Relaxed structures from a DFT study of these cases:
- a single W adatom on Ru(0001)
- a 2-atom W cluster on Ru(0001)
- a 3-atom W cluster on Ru(0001)
- a 4-atom W cluster on Ru(0001)
- a 5-atom W cluster on Ru(0001)
- a 6-atom W cluster on Ru(0001)

They can include metastable forms and reference structures, such as a clean host or a free molecule. Learned potentials proposed many of the starting structures, and made any amorphous part.

A slab (Ru64W), relaxed in r2SCAN+rVV10 with the first 32 atoms held:
65
Lattice="10.7864 0 0 5.3932 9.3413 0 0 0 24.9" pbc="T T F"
Ru 0 0 2
Ru 2.697 0 2
Ru 5.393 0 2
Ru 8.09 0 2
Ru 1.348 2.335 2
Ru 4.045 2.335 2
Ru 6.742 2.335 2
Ru 9.438 2.335 2
Ru 2.697 4.671 2
Ru 5.393 4.671 2
Ru 8.09 4.671 2
Ru 10.786 4.671 2
Ru 4.045 7.006 2
Ru 6.742 7.006 2
Ru 9.438 7.006 2
Ru 12.135 7.006 2
Ru 2.697 1.557 4.127
Ru 5.393 1.557 4.127
Ru 8.09 1.557 4.127
Ru 10.786 1.557 4.127
Ru 4.045 3.892 4.127
Ru 6.742 3.892 4.127
Ru 9.438 3.892 4.127
Ru 12.135 3.892 4.127
Ru 5.393 6.228 4.127
Ru 8.09 6.228 4.127
Ru 10.786 6.228 4.127
Ru 13.483 6.228 4.127
Ru 6.742 8.563 4.127
Ru 9.438 8.563 4.127
Ru 12.135 8.563 4.127
Ru 14.831 8.563 4.127
Ru 2.7 0.002 6.246
Ru 5.396 0 6.244
Ru 8.091 0.002 6.246
Ru 4.046 2.338 6.244
Ru 6.744 2.337 6.244
Ru 9.448 2.336 6.236
Ru 12.128 2.336 6.235
Ru 5.395 4.671 6.246
Ru 8.095 4.68 6.235
Ru 10.788 4.672 6.225
Ru 13.482 4.68 6.235
Ru 9.435 7 6.235
Ru 12.142 7.001 6.235
Ru 4.054 7.012 6.261
Ru 6.737 7.012 6.261
Ru 5.396 9.334 6.26
Ru 10.788 1.542 8.321
Ru 2.7 1.559 8.309
Ru 5.394 1.558 8.296
Ru 8.089 1.559 8.308
Ru 4.047 3.892 8.309
Ru 6.743 3.891 8.308
Ru 5.395 6.218 8.305
Ru 8.077 6.236 8.321
Ru 13.498 6.236 8.32
Ru 6.752 8.569 8.306
Ru 9.442 8.565 8.309
Ru 12.135 8.565 8.309
Ru 14.824 8.57 8.306
Ru 9.342 3.837 8.403
Ru 12.234 3.837 8.403
Ru 10.789 6.341 8.403
W 10.79 4.673 10.032

A slab (Ru64W), relaxed in RPBE with the first 32 atoms held:
65
Lattice="10.9376 0 0 5.4688 9.4723 0 0 0 25.2491" pbc="T T F"
Ru 0 0 2.028
Ru 2.735 0 2.028
Ru 5.469 0 2.028
Ru 8.203 0 2.028
Ru 1.367 2.368 2.028
Ru 4.102 2.368 2.028
Ru 6.837 2.368 2.028
Ru 9.57 2.368 2.028
Ru 2.735 4.737 2.028
Ru 5.469 4.737 2.028
Ru 8.203 4.737 2.028
Ru 10.937 4.737 2.028
Ru 4.102 7.104 2.028
Ru 6.836 7.104 2.028
Ru 9.57 7.104 2.028
Ru 12.305 7.104 2.028
Ru 2.735 1.579 4.185
Ru 5.469 1.579 4.185
Ru 8.203 1.579 4.185
Ru 10.937 1.579 4.185
Ru 4.102 3.947 4.185
Ru 6.836 3.947 4.185
Ru 9.57 3.947 4.185
Ru 12.305 3.947 4.185
Ru 5.469 6.315 4.185
Ru 8.203 6.315 4.185
Ru 10.937 6.315 4.185
Ru 13.672 6.315 4.185
Ru 6.837 8.683 4.185
Ru 9.57 8.683 4.185
Ru 12.305 8.683 4.185
Ru 15.039 8.683 4.185
Ru 2.734 0 6.333
Ru 8.202 0 6.333
Ru 4.099 2.369 6.33
Ru 6.837 2.369 6.33
Ru 9.578 2.367 6.322
Ru 12.296 2.367 6.322
Ru 5.468 4.735 6.333
Ru 8.206 4.744 6.322
Ru 10.937 4.736 6.307
Ru 13.668 4.743 6.322
Ru 4.108 7.108 6.348
Ru 6.827 7.108 6.348
Ru 9.565 7.097 6.322
Ru 12.309 7.097 6.322
Ru 5.468 9.463 6.347
Ru 10.937 9.47 6.33
Ru 2.736 1.581 8.421
Ru 5.468 1.578 8.408
Ru 8.201 1.581 8.421
Ru 10.937 1.56 8.433
Ru 4.1 3.944 8.421
Ru 6.836 3.944 8.421
Ru 5.468 6.303 8.418
Ru 8.186 6.324 8.433
Ru 13.687 6.324 8.433
Ru 6.845 8.688 8.418
Ru 9.573 8.683 8.421
Ru 12.301 8.683 8.421
Ru 15.028 8.688 8.418
Ru 9.473 3.891 8.522
Ru 12.401 3.891 8.523
Ru 10.937 6.426 8.523
W 10.938 4.736 10.171

A slab (Ru64W), relaxed in PBEsol with the first 32 atoms held:
65
Lattice="10.7644 0 0 5.3822 9.3222 0 0 0 24.8492" pbc="T T F"
Ru 0 0 1.996
Ru 2.692 0 1.996
Ru 5.382 0 1.996
Ru 8.073 0 1.996
Ru 1.345 2.33 1.996
Ru 4.037 2.33 1.996
Ru 6.728 2.33 1.996
Ru 9.419 2.33 1.996
Ru 2.692 4.662 1.996
Ru 5.382 4.662 1.996
Ru 8.073 4.662 1.996
Ru 10.764 4.662 1.996
Ru 4.037 6.992 1.996
Ru 6.728 6.992 1.996
Ru 9.419 6.992 1.996
Ru 12.11 6.992 1.996
Ru 2.692 1.554 4.119
Ru 5.382 1.554 4.119
Ru 8.073 1.554 4.119
Ru 10.764 1.554 4.119
Ru 4.037 3.884 4.119
Ru 6.728 3.884 4.119
Ru 9.419 3.884 4.119
Ru 12.11 3.884 4.119
Ru 5.382 6.215 4.119
Ru 8.073 6.215 4.119
Ru 10.764 6.215 4.119
Ru 13.456 6.215 4.119
Ru 6.728 8.546 4.119
Ru 9.419 8.546 4.119
Ru 12.11 8.546 4.119
Ru 14.801 8.546 4.119
Ru 2.691 0 6.234
Ru 8.072 0 6.234
Ru 4.035 2.331 6.231
Ru 6.729 2.331 6.231
Ru 9.427 2.329 6.224
Ru 12.101 2.329 6.224
Ru 5.382 4.66 6.234
Ru 8.076 4.669 6.224
Ru 10.764 4.661 6.213
Ru 13.452 4.669 6.224
Ru 4.042 6.995 6.248
Ru 6.721 6.995 6.248
Ru 9.413 6.985 6.224
Ru 12.115 6.985 6.224
Ru 5.381 9.315 6.248
Ru 10.764 9.321 6.231
Ru 10.764 1.538 8.308
Ru 2.694 1.554 8.294
Ru 5.381 1.553 8.281
Ru 8.07 1.554 8.294
Ru 4.037 3.882 8.294
Ru 6.726 3.882 8.294
Ru 5.382 6.204 8.29
Ru 8.059 6.222 8.308
Ru 13.468 6.222 8.308
Ru 9.42 8.548 8.294
Ru 12.108 8.548 8.294
Ru 6.736 8.55 8.29
Ru 14.792 8.55 8.29
Ru 9.323 3.829 8.381
Ru 12.205 3.829 8.381
Ru 10.764 6.325 8.381
W 10.765 4.661 10.018

A slab (Ru64W2), relaxed in r2SCAN+rVV10 with the first 32 atoms held:
66
Lattice="10.7864 0 0 5.3932 9.3413 0 0 0 24.9" pbc="T T F"
Ru 0 0 2
Ru 2.697 0 2
Ru 5.393 0 2
Ru 8.09 0 2
Ru 1.348 2.335 2
Ru 4.045 2.335 2
Ru 6.742 2.335 2
Ru 9.438 2.335 2
Ru 2.697 4.671 2
Ru 5.393 4.671 2
Ru 8.09 4.671 2
Ru 10.786 4.671 2
Ru 4.045 7.006 2
Ru 6.742 7.006 2
Ru 9.438 7.006 2
Ru 12.135 7.006 2
Ru 2.697 1.557 4.127
Ru 5.393 1.557 4.127
Ru 8.09 1.557 4.127
Ru 10.786 1.557 4.127
Ru 4.045 3.892 4.127
Ru 6.742 3.892 4.127
Ru 9.438 3.892 4.127
Ru 12.135 3.892 4.127
Ru 5.393 6.228 4.127
Ru 8.09 6.228 4.127
Ru 10.786 6.228 4.127
Ru 13.483 6.228 4.127
Ru 6.742 8.563 4.127
Ru 9.438 8.563 4.127
Ru 12.135 8.563 4.127
Ru 14.831 8.563 4.127
Ru 0.013 0.013 6.235
Ru 2.704 0.004 6.221
Ru 5.388 0.003 6.222
Ru 8.08 0.014 6.236
Ru 1.343 2.325 6.242
Ru 4.046 2.329 6.213
Ru 6.75 2.325 6.242
Ru 2.702 4.673 6.244
Ru 5.391 4.673 6.244
Ru 4.046 7.003 6.239
Ru 6.744 7.004 6.235
Ru 9.439 7.004 6.234
Ru 12.134 7.005 6.237
Ru 9.44 2.344 6.264
Ru 8.095 4.672 6.254
Ru 10.784 4.672 6.253
Ru 8.103 1.564 8.322
Ru 10.776 1.563 8.323
Ru 4.046 3.905 8.322
Ru 6.741 3.912 8.304
Ru 9.439 3.897 8.301
Ru 12.137 3.912 8.303
Ru 5.392 6.228 8.303
Ru 8.091 6.219 8.311
Ru 10.786 6.219 8.312
Ru 13.486 6.229 8.304
Ru 14.832 8.58 8.298
Ru 2.682 1.676 8.428
Ru 5.411 1.674 8.428
Ru 6.652 8.499 8.404
Ru 9.438 8.485 8.434
Ru 12.226 8.501 8.405
W 2.575 0.099 10.101
W 5.516 0.097 10.103

A slab (Ru64W2), relaxed in RPBE with the first 32 atoms held:
66
Lattice="10.9376 0 0 5.4688 9.4723 0 0 0 25.2491" pbc="T T F"
Ru 0 0 2.028
Ru 2.735 0 2.028
Ru 5.469 0 2.028
Ru 8.203 0 2.028
Ru 1.367 2.368 2.028
Ru 4.102 2.368 2.028
Ru 6.837 2.368 2.028
Ru 9.57 2.368 2.028
Ru 2.735 4.737 2.028
Ru 5.469 4.737 2.028
Ru 8.203 4.737 2.028
Ru 10.937 4.737 2.028
Ru 4.102 7.104 2.028
Ru 6.836 7.104 2.028
Ru 9.57 7.104 2.028
Ru 12.305 7.104 2.028
Ru 2.735 1.579 4.185
Ru 5.469 1.579 4.185
Ru 8.203 1.579 4.185
Ru 10.937 1.579 4.185
Ru 4.102 3.947 4.185
Ru 6.836 3.947 4.185
Ru 9.57 3.947 4.185
Ru 12.305 3.947 4.185
Ru 5.469 6.315 4.185
Ru 8.203 6.315 4.185
Ru 10.937 6.315 4.185
Ru 13.672 6.315 4.185
Ru 6.837 8.683 4.185
Ru 9.57 8.683 4.185
Ru 12.305 8.683 4.185
Ru 15.039 8.683 4.185
Ru 0.012 0.012 6.323
Ru 2.74 0.002 6.304
Ru 5.462 0.002 6.304
Ru 8.191 0.011 6.323
Ru 1.36 2.357 6.328
Ru 4.101 2.361 6.3
Ru 6.843 2.357 6.328
Ru 2.738 4.737 6.331
Ru 5.465 4.737 6.331
Ru 8.206 4.736 6.341
Ru 10.934 4.736 6.341
Ru 4.101 7.1 6.325
Ru 6.838 7.102 6.323
Ru 9.57 7.102 6.321
Ru 12.303 7.102 6.323
Ru 9.57 2.375 6.352
Ru 8.216 1.586 8.436
Ru 10.924 1.587 8.436
Ru 4.101 3.958 8.434
Ru 6.832 3.966 8.416
Ru 9.57 3.953 8.413
Ru 12.308 3.966 8.416
Ru 5.467 6.318 8.415
Ru 8.203 6.304 8.424
Ru 10.937 6.304 8.424
Ru 13.674 6.317 8.415
Ru 15.039 8.696 8.409
Ru 2.715 1.695 8.548
Ru 5.487 1.696 8.548
Ru 6.748 8.624 8.527
Ru 12.393 8.623 8.527
Ru 9.571 8.602 8.557
W 2.613 0.097 10.243
W 5.591 0.097 10.242

A slab (Ru64W2), relaxed in PBEsol with the first 32 atoms held:
66
Lattice="10.7644 0 0 5.3822 9.3222 0 0 0 24.8492" pbc="T T F"
Ru 0 0 1.996
Ru 2.692 0 1.996
Ru 5.382 0 1.996
Ru 8.073 0 1.996
Ru 1.345 2.33 1.996
Ru 4.037 2.33 1.996
Ru 6.728 2.33 1.996
Ru 9.419 2.33 1.996
Ru 2.692 4.662 1.996
Ru 5.382 4.662 1.996
Ru 8.073 4.662 1.996
Ru 10.764 4.662 1.996
Ru 4.037 6.992 1.996
Ru 6.728 6.992 1.996
Ru 9.419 6.992 1.996
Ru 12.11 6.992 1.996
Ru 2.692 1.554 4.119
Ru 5.382 1.554 4.119
Ru 8.073 1.554 4.119
Ru 10.764 1.554 4.119
Ru 4.037 3.884 4.119
Ru 6.728 3.884 4.119
Ru 9.419 3.884 4.119
Ru 12.11 3.884 4.119
Ru 5.382 6.215 4.119
Ru 8.073 6.215 4.119
Ru 10.764 6.215 4.119
Ru 13.456 6.215 4.119
Ru 6.728 8.546 4.119
Ru 9.419 8.546 4.119
Ru 12.11 8.546 4.119
Ru 14.801 8.546 4.119
Ru 0.01 0.011 6.226
Ru 2.697 0.003 6.211
Ru 5.377 0.003 6.211
Ru 8.063 0.011 6.226
Ru 1.339 2.32 6.23
Ru 4.037 2.324 6.203
Ru 6.734 2.32 6.23
Ru 2.694 4.663 6.232
Ru 5.379 4.663 6.232
Ru 8.076 4.662 6.242
Ru 10.762 4.662 6.242
Ru 4.037 6.989 6.226
Ru 6.729 6.989 6.225
Ru 9.419 6.987 6.221
Ru 12.108 6.989 6.225
Ru 9.419 2.336 6.254
Ru 8.084 1.56 8.31
Ru 10.754 1.56 8.31
Ru 4.037 3.899 8.305
Ru 6.726 3.903 8.289
Ru 9.419 3.889 8.287
Ru 12.111 3.903 8.289
Ru 5.38 6.216 8.289
Ru 8.074 6.205 8.298
Ru 10.764 6.205 8.298
Ru 13.457 6.216 8.289
Ru 14.801 8.559 8.285
Ru 2.677 1.669 8.407
Ru 5.396 1.669 8.407
Ru 6.644 8.487 8.385
Ru 9.419 8.463 8.405
Ru 12.194 8.487 8.386
W 2.581 0.094 10.091
W 5.493 0.094 10.092

A slab (Ru64W3), relaxed in r2SCAN+rVV10 with the first 32 atoms held:
67
Lattice="10.7864 0 0 5.3932 9.3413 0 0 0 24.9" pbc="T T F"
Ru 0 0 2
Ru 2.697 0 2
Ru 5.393 0 2
Ru 8.09 0 2
Ru 1.348 2.335 2
Ru 4.045 2.335 2
Ru 6.742 2.335 2
Ru 9.438 2.335 2
Ru 2.697 4.671 2
Ru 5.393 4.671 2
Ru 8.09 4.671 2
Ru 10.786 4.671 2
Ru 4.045 7.006 2
Ru 6.742 7.006 2
Ru 9.438 7.006 2
Ru 12.135 7.006 2
Ru 2.697 1.557 4.127
Ru 5.393 1.557 4.127
Ru 8.09 1.557 4.127
Ru 10.786 1.557 4.127
Ru 4.045 3.892 4.127
Ru 6.742 3.892 4.127
Ru 9.438 3.892 4.127
Ru 12.135 3.892 4.127
Ru 5.393 6.228 4.127
Ru 8.09 6.228 4.127
Ru 10.786 6.228 4.127
Ru 13.483 6.228 4.127
Ru 6.742 8.563 4.127
Ru 9.438 8.563 4.127
Ru 12.135 8.563 4.127
Ru 14.831 8.563 4.127
Ru 1.35 2.336 6.246
Ru 4.054 2.34 6.244
Ru 6.743 2.328 6.238
Ru 9.432 2.341 6.244
Ru 2.705 4.677 6.243
Ru 5.399 4.674 6.216
Ru 8.087 4.674 6.217
Ru 10.781 4.677 6.244
Ru 6.743 7.003 6.217
Ru 9.447 7.011 6.239
Ru 14.825 7.011 6.238
Ru 5.394 9.333 6.244
Ru 8.092 9.334 6.244
Ru 5.397 0.001 6.263
Ru 8.09 0 6.264
Ru 12.137 7.009 6.263
Ru 2.703 1.555 8.301
Ru 5.388 1.553 8.314
Ru 8.098 1.554 8.314
Ru 10.784 1.555 8.301
Ru 12.136 3.898 8.3
Ru 10.796 6.225 8.314
Ru 13.477 6.224 8.314
Ru 9.44 8.573 8.314
Ru 12.136 8.563 8.308
Ru 14.832 8.572 8.314
Ru 6.743 3.839 8.431
Ru 3.985 3.858 8.355
Ru 9.501 3.858 8.356
Ru 5.348 6.257 8.431
Ru 8.14 6.256 8.432
Ru 6.743 8.635 8.357
W 5.474 4.719 10.343
W 8.008 4.716 10.344
W 6.745 6.912 10.344

A slab (Ru64W3), relaxed in RPBE with the first 32 atoms held:
67
Lattice="10.9376 0 0 5.4688 9.4723 0 0 0 25.2491" pbc="T T F"
Ru 0 0 2.028
Ru 2.735 0 2.028
Ru 5.469 0 2.028
Ru 8.203 0 2.028
Ru 1.367 2.368 2.028
Ru 4.102 2.368 2.028
Ru 6.837 2.368 2.028
Ru 9.57 2.368 2.028
Ru 2.735 4.737 2.028
Ru 5.469 4.737 2.028
Ru 8.203 4.737 2.028
Ru 10.937 4.737 2.028
Ru 4.102 7.104 2.028
Ru 6.836 7.104 2.028
Ru 9.57 7.104 2.028
Ru 12.305 7.104 2.028
Ru 2.735 1.579 4.185
Ru 5.469 1.579 4.185
Ru 8.203 1.579 4.185
Ru 10.937 1.579 4.185
Ru 4.102 3.947 4.185
Ru 6.836 3.947 4.185
Ru 9.57 3.947 4.185
Ru 12.305 3.947 4.185
Ru 5.469 6.315 4.185
Ru 8.203 6.315 4.185
Ru 10.937 6.315 4.185
Ru 13.672 6.315 4.185
Ru 6.837 8.683 4.185
Ru 9.57 8.683 4.185
Ru 12.305 8.683 4.185
Ru 15.039 8.683 4.185
Ru 1.367 2.368 6.332
Ru 4.108 2.372 6.331
Ru 6.836 2.36 6.325
Ru 9.563 2.372 6.331
Ru 2.741 4.74 6.331
Ru 5.472 4.738 6.301
Ru 8.199 4.738 6.301
Ru 10.93 4.74 6.33
Ru 6.835 7.1 6.301
Ru 9.576 7.108 6.326
Ru 15.032 7.108 6.326
Ru 5.468 9.464 6.331
Ru 8.203 9.464 6.331
Ru 12.304 7.106 6.35
Ru 10.939 9.471 6.35
Ru 13.67 9.471 6.351
Ru 2.738 1.577 8.412
Ru 5.46 1.573 8.425
Ru 8.211 1.573 8.425
Ru 10.934 1.577 8.412
Ru 12.304 3.951 8.412
Ru 10.946 6.311 8.425
Ru 13.663 6.31 8.425
Ru 9.571 8.693 8.425
Ru 12.304 8.683 8.42
Ru 15.038 8.693 8.425
Ru 4.043 3.913 8.473
Ru 9.628 3.913 8.473
Ru 6.836 8.75 8.473
Ru 6.835 3.889 8.553
Ru 5.419 6.344 8.553
Ru 8.253 6.343 8.553
W 5.554 4.787 10.486
W 8.115 4.784 10.486
W 6.837 7.004 10.486

A slab (Ru64W3), relaxed in PBEsol with the first 32 atoms held:
67
Lattice="10.7644 0 0 5.3822 9.3222 0 0 0 24.8492" pbc="T T F"
Ru 0 0 1.996
Ru 2.692 0 1.996
Ru 5.382 0 1.996
Ru 8.073 0 1.996
Ru 1.345 2.33 1.996
Ru 4.037 2.33 1.996
Ru 6.728 2.33 1.996
Ru 9.419 2.33 1.996
Ru 2.692 4.662 1.996
Ru 5.382 4.662 1.996
Ru 8.073 4.662 1.996
Ru 10.764 4.662 1.996
Ru 4.037 6.992 1.996
Ru 6.728 6.992 1.996
Ru 9.419 6.992 1.996
Ru 12.11 6.992 1.996
Ru 2.692 1.554 4.119
Ru 5.382 1.554 4.119
Ru 8.073 1.554 4.119
Ru 10.764 1.554 4.119
Ru 4.037 3.884 4.119
Ru 6.728 3.884 4.119
Ru 9.419 3.884 4.119
Ru 12.11 3.884 4.119
Ru 5.382 6.215 4.119
Ru 8.073 6.215 4.119
Ru 10.764 6.215 4.119
Ru 13.456 6.215 4.119
Ru 6.728 8.546 4.119
Ru 9.419 8.546 4.119
Ru 12.11 8.546 4.119
Ru 14.801 8.546 4.119
Ru 1.345 2.33 6.233
Ru 4.042 2.333 6.233
Ru 6.727 2.323 6.226
Ru 9.413 2.333 6.233
Ru 2.696 4.664 6.232
Ru 5.386 4.663 6.205
Ru 8.069 4.663 6.205
Ru 10.758 4.664 6.232
Ru 6.727 6.987 6.205
Ru 9.425 6.995 6.226
Ru 14.794 6.996 6.226
Ru 5.381 9.316 6.232
Ru 8.073 9.316 6.233
Ru 5.382 -0.001 6.252
Ru 8.072 -0.001 6.252
Ru 12.109 6.992 6.252
Ru 5.374 1.547 8.3
Ru 8.08 1.547 8.3
Ru 2.694 1.551 8.288
Ru 10.76 1.551 8.288
Ru 3.98 3.852 8.339
Ru 9.474 3.852 8.339
Ru 12.109 3.889 8.288
Ru 10.773 6.211 8.3
Ru 13.446 6.211 8.299
Ru 12.109 8.545 8.292
Ru 6.727 8.61 8.339
Ru 9.42 8.555 8.3
Ru 14.799 8.555 8.299
Ru 6.727 3.827 8.409
Ru 5.332 6.244 8.409
Ru 8.122 6.243 8.409
W 5.457 4.705 10.32
W 7.997 4.703 10.32
W 6.728 6.904 10.32

A slab (Ru64W4), relaxed in r2SCAN+rVV10 with the first 32 atoms held:
68
Lattice="10.7864 0 0 5.3932 9.3413 0 0 0 24.9" pbc="T T F"
Ru 0 0 2
Ru 2.697 0 2
Ru 5.393 0 2
Ru 8.09 0 2
Ru 1.348 2.335 2
Ru 4.045 2.335 2
Ru 6.742 2.335 2
Ru 9.438 2.335 2
Ru 2.697 4.671 2
Ru 5.393 4.671 2
Ru 8.09 4.671 2
Ru 10.786 4.671 2
Ru 4.045 7.006 2
Ru 6.742 7.006 2
Ru 9.438 7.006 2
Ru 12.135 7.006 2
Ru 2.697 1.557 4.127
Ru 5.393 1.557 4.127
Ru 8.09 1.557 4.127
Ru 10.786 1.557 4.127
Ru 4.045 3.892 4.127
Ru 6.742 3.892 4.127
Ru 9.438 3.892 4.127
Ru 12.135 3.892 4.127
Ru 5.393 6.228 4.127
Ru 8.09 6.228 4.127
Ru 10.786 6.228 4.127
Ru 13.483 6.228 4.127
Ru 6.742 8.563 4.127
Ru 9.438 8.563 4.127
Ru 12.135 8.563 4.127
Ru 14.831 8.563 4.127
Ru 0.003 0.006 6.241
Ru 2.697 0.001 6.218
Ru 4.039 2.342 6.206
Ru 6.76 2.346 6.218
Ru 12.135 2.338 6.243
Ru 2.691 4.661 6.248
Ru 5.387 4.667 6.242
Ru 4.045 7.006 6.247
Ru 6.748 7.005 6.241
Ru 9.441 7.005 6.243
Ru 12.123 7.006 6.248
Ru 10.79 9.333 6.206
Ru 13.476 9.339 6.242
Ru 9.43 2.349 6.251
Ru 8.097 4.657 6.251
Ru 10.79 4.673 6.26
Ru 5.371 1.544 8.343
Ru 10.789 1.557 8.321
Ru 9.452 3.9 8.329
Ru 12.125 3.895 8.312
Ru 5.394 6.232 8.316
Ru 8.091 6.23 8.321
Ru 10.784 6.218 8.312
Ru 13.481 6.227 8.303
Ru 14.836 8.562 8.315
Ru 8.174 1.504 8.41
Ru 2.689 1.596 8.425
Ru 4.025 3.936 8.369
Ru 6.738 3.992 8.41
Ru 6.676 8.525 8.357
Ru 9.468 8.537 8.425
Ru 12.162 8.524 8.369
W 6.873 2.412 10.168
W 2.751 0.031 10.284
W 5.349 0.117 10.449
W 4.126 2.24 10.448

A slab (Ru64W4, net moment 0.5 μB), relaxed in r2SCAN+rVV10 with the first 32 atoms held:
68
Lattice="10.7864 0 0 5.3932 9.3413 0 0 0 24.9" pbc="T T F"
Ru 0 0 2
Ru 2.697 0 2
Ru 5.393 0 2
Ru 8.09 0 2
Ru 1.348 2.335 2
Ru 4.045 2.335 2
Ru 6.742 2.335 2
Ru 9.438 2.335 2
Ru 2.697 4.671 2
Ru 5.393 4.671 2
Ru 8.09 4.671 2
Ru 10.786 4.671 2
Ru 4.045 7.006 2
Ru 6.742 7.006 2
Ru 9.438 7.006 2
Ru 12.135 7.006 2
Ru 2.697 1.557 4.127
Ru 5.393 1.557 4.127
Ru 8.09 1.557 4.127
Ru 10.786 1.557 4.127
Ru 4.045 3.892 4.127
Ru 6.742 3.892 4.127
Ru 9.438 3.892 4.127
Ru 12.135 3.892 4.127
Ru 5.393 6.228 4.127
Ru 8.09 6.228 4.127
Ru 10.786 6.228 4.127
Ru 13.483 6.228 4.127
Ru 6.742 8.563 4.127
Ru 9.438 8.563 4.127
Ru 12.135 8.563 4.127
Ru 14.831 8.563 4.127
Ru 2.706 0.003 6.22
Ru 5.387 0.016 6.222
Ru 8.086 0.002 6.232
Ru 10.778 0.018 6.232
Ru 4.051 2.326 6.231
Ru 6.74 2.339 6.226
Ru 9.443 2.331 6.242
Ru 12.134 2.349 6.241
Ru 5.397 4.668 6.242
Ru 6.751 7.007 6.236
Ru 9.439 7.004 6.236
Ru 12.135 6.994 6.223
Ru 14.823 7.007 6.234
Ru 2.694 4.657 6.254
Ru 8.091 4.673 6.26
Ru 10.786 4.68 6.256
Ru 10.787 1.569 8.326
Ru 6.746 3.919 8.322
Ru 9.441 3.899 8.304
Ru 12.123 3.903 8.312
Ru 4.044 3.962 8.345
Ru 5.398 6.236 8.302
Ru 8.087 6.235 8.311
Ru 10.796 6.233 8.309
Ru 13.489 6.215 8.308
Ru 6.681 8.53 8.341
Ru 2.64 1.588 8.422
Ru 8.104 1.688 8.386
Ru 12.102 8.502 8.379
Ru 14.904 8.502 8.4
Ru 5.431 1.607 8.497
Ru 9.453 8.521 8.454
W 8.07 0.078 10.083
W 2.738 0.01 10.326
W 3.945 2.262 10.368
W 5.27 0.127 10.481

A slab (Ru64W4), relaxed in r2SCAN+rVV10 with the first 32 atoms held:
68
Lattice="10.7864 0 0 5.3932 9.3413 0 0 0 24.9" pbc="T T F"
Ru 0 0 2
Ru 2.697 0 2
Ru 5.393 0 2
Ru 8.09 0 2
Ru 1.348 2.335 2
Ru 4.045 2.335 2
Ru 6.742 2.335 2
Ru 9.438 2.335 2
Ru 2.697 4.671 2
Ru 5.393 4.671 2
Ru 8.09 4.671 2
Ru 10.786 4.671 2
Ru 4.045 7.006 2
Ru 6.742 7.006 2
Ru 9.438 7.006 2
Ru 12.135 7.006 2
Ru 2.697 1.557 4.127
Ru 5.393 1.557 4.127
Ru 8.09 1.557 4.127
Ru 10.786 1.557 4.127
Ru 4.045 3.892 4.127
Ru 6.742 3.892 4.127
Ru 9.438 3.892 4.127
Ru 12.135 3.892 4.127
Ru 5.393 6.228 4.127
Ru 8.09 6.228 4.127
Ru 10.786 6.228 4.127
Ru 13.483 6.228 4.127
Ru 6.742 8.563 4.127
Ru 9.438 8.563 4.127
Ru 12.135 8.563 4.127
Ru 14.831 8.563 4.127
Ru 2.704 0.004 6.248
Ru 8.083 0.004 6.248
Ru 1.357 2.322 6.229
Ru 9.43 2.322 6.229
Ru 2.713 4.67 6.229
Ru 5.394 4.663 6.248
Ru 8.074 4.67 6.228
Ru 10.787 4.671 6.238
Ru 4.053 7.011 6.226
Ru 6.734 7.011 6.225
Ru 9.431 7.02 6.229
Ru 12.142 7.02 6.229
Ru 5.393 9.332 6.225
Ru 5.393 0 6.262
Ru 4.045 2.336 6.262
Ru 6.742 2.336 6.263
Ru 2.69 1.573 8.322
Ru 5.393 1.557 8.3
Ru 8.097 1.571 8.322
Ru 10.786 1.66 8.335
Ru 4.029 3.891 8.322
Ru 6.757 3.891 8.322
Ru 9.43 3.888 8.288
Ru 12.144 3.887 8.288
Ru 8.178 6.175 8.336
Ru 10.786 6.238 8.288
Ru 13.394 6.176 8.335
Ru 9.448 8.55 8.322
Ru 12.126 8.55 8.322
Ru 5.394 6.15 8.469
Ru 6.809 8.602 8.471
Ru 14.765 8.602 8.469
W 10.787 0.09 10.289
W 6.82 6.964 10.288
W 14.755 6.961 10.287
W 5.394 7.786 12.088

A slab (Ru64W4), relaxed in RPBE with the first 32 atoms held:
68
Lattice="10.9376 0 0 5.4688 9.4723 0 0 0 25.2491" pbc="T T F"
Ru 0 0 2.028
Ru 2.735 0 2.028
Ru 5.469 0 2.028
Ru 8.203 0 2.028
Ru 1.367 2.368 2.028
Ru 4.102 2.368 2.028
Ru 6.837 2.368 2.028
Ru 9.57 2.368 2.028
Ru 2.735 4.737 2.028
Ru 5.469 4.737 2.028
Ru 8.203 4.737 2.028
Ru 10.937 4.737 2.028
Ru 4.102 7.104 2.028
Ru 6.836 7.104 2.028
Ru 9.57 7.104 2.028
Ru 12.305 7.104 2.028
Ru 2.735 1.579 4.185
Ru 5.469 1.579 4.185
Ru 8.203 1.579 4.185
Ru 10.937 1.579 4.185
Ru 4.102 3.947 4.185
Ru 6.836 3.947 4.185
Ru 9.57 3.947 4.185
Ru 12.305 3.947 4.185
Ru 5.469 6.315 4.185
Ru 8.203 6.315 4.185
Ru 10.937 6.315 4.185
Ru 13.672 6.315 4.185
Ru 6.837 8.683 4.185
Ru 9.57 8.683 4.185
Ru 12.305 8.683 4.185
Ru 15.039 8.683 4.185
Ru 0.005 0.006 6.329
Ru 1.368 2.37 6.33
Ru 4.094 2.375 6.291
Ru 6.854 2.378 6.301
Ru 9.561 2.381 6.339
Ru 2.729 4.728 6.333
Ru 5.464 4.731 6.327
Ru 8.209 4.722 6.339
Ru 10.941 4.738 6.348
Ru 4.102 7.104 6.334
Ru 6.843 7.106 6.329
Ru 9.572 7.104 6.33
Ru 12.294 7.104 6.333
Ru 8.201 9.471 6.302
Ru 10.94 9.463 6.291
Ru 13.665 9.471 6.328
Ru 10.936 1.578 8.432
Ru 12.297 3.95 8.423
Ru 9.587 3.957 8.44
Ru 5.469 6.32 8.425
Ru 8.201 6.314 8.432
Ru 10.936 6.307 8.423
Ru 13.669 6.314 8.414
Ru 15.043 8.681 8.425
Ru 8.283 1.528 8.534
Ru 2.724 1.62 8.545
Ru 5.443 1.564 8.459
Ru 4.081 3.99 8.481
Ru 6.832 4.041 8.533
Ru 6.775 8.648 8.478
Ru 12.332 8.643 8.481
Ru 9.601 8.654 8.545
W 6.949 2.434 10.312
W 2.794 0.034 10.426
W 5.417 0.122 10.593
W 4.181 2.263 10.593
